Relaxed structures from a DFT study of the reaction GeCl4(g) → GeCl3* + Cl* (dissociative adsorption) at two bonded surface atoms (bare Si and bare Si) on otherwise H-covered Si(110)

They can include metastable forms and reference structures, such as a clean host or a free molecule. Learned potentials proposed many of the starting structures, and made any amorphous part.

A slab (Cl4GeH22Si60), relaxed in r2SCAN+rVV10 with the first 24 atoms held:
87
Lattice="11.5311 0 0 0 10.8716 0 0 0 27.5" pbc="T T F"
H 0 0.499 6
H 3.844 0.499 6
H 7.687 0.499 6
H 1.922 3.578 6
H 5.766 3.578 6
H 9.609 3.578 6
H 0 5.934 6
H 3.844 5.934 6
H 7.687 5.934 6
H 1.922 9.014 6
H 5.766 9.014 6
H 9.609 9.014 6
Si 0 1.359 7.217
Si 3.844 1.359 7.217
Si 7.687 1.359 7.217
Si 1.922 2.718 7.217
Si 5.766 2.718 7.217
Si 9.609 2.718 7.217
Si 0 6.795 7.217
Si 3.844 6.795 7.217
Si 7.687 6.795 7.217
Si 1.922 8.154 7.217
Si 5.766 8.154 7.217
Si 9.609 8.154 7.217
Si 3.842 0.003 9.136
Si 1.924 4.072 9.128
Si 5.766 4.083 9.13
Si 9.613 4.079 9.13
Si 0.008 5.436 9.131
Si 3.84 5.436 9.13
Si 7.689 5.435 9.131
Si 1.922 9.516 9.131
Si 5.76 9.513 9.13
Si 9.608 9.513 9.128
Si -0.001 10.87 9.13
Si 7.684 10.868 9.122
Si 0.006 1.355 11.049
Si 7.689 1.356 11.037
Si 1.927 2.715 11.045
Si 5.757 2.708 11.048
Si 9.613 2.713 11.043
Si 3.833 6.8 11.044
Si 7.679 6.794 11.05
Si 9.613 8.139 11.036
Si 5.755 8.152 11.048
Si 3.842 1.343 11.075
Si 0.008 6.796 11.051
Si 1.925 8.175 11.063
Si 7.711 10.817 12.914
Si 0.013 0.004 12.975
Si 1.908 4.061 12.968
Si 5.738 4.118 12.976
Si 9.603 4.074 12.96
Si 3.806 5.45 12.966
Si 7.691 5.436 12.974
Si 11.529 5.432 12.968
Si 1.955 9.539 12.994
Si 5.764 9.504 12.972
Si 9.645 9.491 12.951
Si 3.889 0.053 13.05
Si 5.564 2.341 14.475
Si 7.647 1.328 14.804
Si 11.514 1.385 14.876
Si 1.954 2.673 14.854
Si 9.561 2.699 14.861
Si 0.01 6.801 14.878
Si 3.843 6.807 14.886
Si 7.697 6.809 14.877
Si 5.771 8.143 14.888
Si 9.622 8.145 14.874
Si 1.926 8.156 14.895
Si 3.75 1.153 15.187
H 7.58 0.467 16.021
H 1.895 3.58 16.043
H 11.506 0.506 16.087
H 9.517 3.56 16.083
H 0.009 5.929 16.093
H 3.849 5.909 16.083
H 7.715 5.929 16.086
H 1.908 9.007 16.123
H 5.78 9.014 16.103
H 9.615 9.031 16.078
Cl 6.225 3.791 17.393
Cl 5.892 0.55 18.614
Cl 3.21 2.749 18.736
Ge 5.307 2.559 18.875
Cl 5.954 3.24 20.77
